Relaxed point defects in TaZnOsIr (P42/mmc)

Each is one defect in a periodic cell, named by the atoms that it adds and removes. Nearby atoms may have rearranged, and its site needn't be the most stable one. Unless it was free, the lattice is the bulk crystal's, which may come from another functional.

One interstitial H atom (HIr8Os8Ta8Zn8), relaxed in r2SCAN with the lattice free:
33
Lattice="0.0011 -8.6584 0 8.6728 8.6573 0 -21.6821 -21.6433 6.3586" pbc="T T T"
Os -4.359 -8.671 1.589
Ir -2.172 -6.514 1.577
Os -4.35 -4.341 1.578
Os -0.009 -4.347 1.556
Ir -2.171 -2.171 1.579
Ir 2.151 -2.171 1.583
Ir 2.151 2.145 1.583
Os -0.003 -0.012 1.67
Ta -2.166 -4.342 3.149
Zn -8.682 -15.149 3.184
Ta -6.527 -12.999 3.157
Zn -8.683 -10.853 3.182
Zn -4.346 -10.82 3.155
Ta -6.503 -8.67 3.19
Ta -2.19 -8.671 3.182
Zn -4.347 -6.524 3.156
Os -13.013 -12.998 4.669
Os -8.695 -13 4.75
Ir -15.181 -19.5 4.761
Os -13.018 -17.333 4.783
Ir -15.18 -15.157 4.76
Ir -10.859 -15.157 4.755
Ir -10.858 -10.841 4.755
Os -8.686 -8.67 4.761
Zn -19.509 -25.987 6.349
Ta -17.361 -23.828 6.349
H -13.358 -21.763 6.349
Zn -19.499 -21.654 6.349
Zn -15.299 -21.653 6.349
Ta -17.363 -19.485 6.349
Ta -13.014 -19.471 6.349
Zn -15.203 -17.328 6.349
Ta -13.011 -15.203 6.349
